Relaxed surfaces of In3SbTe2 (Immm)

Miller indices refer to the conventional cell with roughly a = 4.5 Å, b = 6.3 Å, c = 13.0 Å. A slab's termination, or an adsorbate's site, needn't be the most stable one. Unless it was free, the lattice is the bulk crystal's, which may come from another functional.

A (010) slab (15 In, 5 Sb and 10 Te atoms), relaxed in r2SCAN+rVV10:
30
Lattice="4.3437 0 0 0 13.0623 0 0 0 26.5393" pbc="T T F"
Te 2.172 2.218 7.041
Te 2.172 10.844 7.041
Sb 2.172 6.531 7.116
In 0 4.442 7.255
In 0 8.62 7.255
In 0 0 7.364
In 2.172 2.081 10.122
In 2.172 6.531 10.117
In 2.172 10.982 10.122
Te 0 4.266 10.23
Te 0 8.796 10.23
Sb 0 0 10.321
In 0 0 13.27
Te 2.172 2.232 13.27
In 0 4.457 13.27
Sb 2.172 6.531 13.27
In 0 8.605 13.27
Te 2.172 10.83 13.27
Sb 0 0 16.219
Te 0 4.266 16.309
Te 0 8.796 16.309
In 2.172 2.081 16.417
In 2.172 6.531 16.422
In 2.172 10.982 16.417
In 0 0 19.175
In 0 4.442 19.284
In 0 8.62 19.284
Sb 2.172 6.531 19.424
Te 2.172 2.218 19.498
Te 2.172 10.844 19.498

A (103) slab (15 In, 5 Sb and 10 Te atoms), relaxed in r2SCAN+rVV10:
30
Lattice="6.0997 0 0 -3.0498 9.2254 0 0 0 26.7869" pbc="T T F"
Sb 0 3.095 7.043
Te 0 9.157 7.132
Te 3.05 6.216 7.241
In 3.05 3.072 7.287
In 0 6.101 7.337
In 0 0.088 7.459
In 0 3.018 10.019
In 3.05 0.015 10.278
Te 3.05 3.142 10.318
Te 0 6.102 10.311
In 3.05 6.253 10.315
Sb 0 0.041 10.39
Te 0 3.049 13.305
In 3.05 3.167 13.417
In 0 6.18 13.393
Sb 3.05 6.18 13.393
In 3.05 9.192 13.37
Te 3.05 0.085 13.482
Sb 3.05 3.093 16.397
In 0 3.119 16.509
In 3.05 6.106 16.472
Te 0 6.257 16.476
Te 3.05 9.217 16.468
In 3.05 0.116 16.768
In 3.05 3.046 19.328
In 0 6.258 19.449
In 0 0.062 19.5
Te 3.05 6.144 19.546
Sb 3.05 0.039 19.744
Te 0 3.202 19.655

A (105) slab (15 In, 5 Sb and 10 Te atoms), relaxed in r2SCAN+rVV10 with the first 10 atoms held:
30
Lattice="6.0997 0 0 -3.0498 12.6719 0 0 0 24.9019" pbc="T T F"
In 3.05 9.662 10.87
Te 0 9.75 11.016
Te 3.05 12.664 11.647
In 3.05 0.08 11.794
In 0 3.01 12.451
Sb 3.05 3.01 12.451
In 3.05 5.94 13.108
Te 0 6.028 13.254
Te 3.05 8.942 13.886
In 0 9.03 14.032
Te 0.008 7.752 6.918
In 3.056 7.85 7.441
Sb 3.054 10.715 8.006
In 0.004 10.519 8.071
Te 3.057 0.952 8.567
In 0.006 0.84 8.866
Te 0.003 3.743 9.21
In 3.052 3.716 9.609
In 0.005 6.781 9.741
Sb 3.053 6.68 10.164
Sb -0.003 12.012 14.738
In 3.045 11.911 15.161
In 3.048 2.304 15.293
Te -0.003 2.277 15.692
In -0.006 5.18 16.036
Te 3.043 5.068 16.335
In 3.045 8.173 16.831
Sb -0.004 7.977 16.896
In -0.006 10.842 17.461
Te 3.042 10.94 17.983

A (011) slab (18 In, 6 Sb and 12 Te atoms), relaxed in r2SCAN+rVV10:
36
Lattice="7.5282 0 0 -2.5062 8.318 0 0 0 30.9203" pbc="T T F"
In 4.91 8.278 7.221
Te 4.73 1.403 8.009
Te 3.49 5.606 8.035
In 2.442 2.998 9.195
In 1.254 7.181 9.151
Sb -0.065 4.543 9.944
Sb 1.212 0.338 10.027
In 6.237 1.901 10.542
In 4.956 6.008 10.588
Te 3.794 3.403 11.806
Te 2.538 7.575 11.795
In 1.146 4.888 12.606
In 2.445 0.729 12.743
Te -0.139 2.233 13.63
Te -1.382 6.381 13.652
In 4.929 3.747 14.68
In 3.67 7.915 14.652
Sb 2.435 5.27 15.402
Sb 3.725 1.123 15.518
In 1.231 2.646 16.24
In -0.016 6.795 16.268
Te 0.014 0.012 17.268
Te -1.229 4.16 17.29
In 3.715 5.664 18.177
In 5.014 1.504 18.314
Te 2.366 2.99 19.114
Te 1.116 7.135 19.126
In 1.204 0.384 20.332
In -0.077 4.492 20.378
Sb 4.948 6.054 20.893
Sb 6.226 1.85 20.976
In 3.718 3.394 21.725
In 2.399 7.53 21.769
Te 2.67 0.787 22.886
Te 1.431 4.989 22.912
In -1.256 6.433 23.7
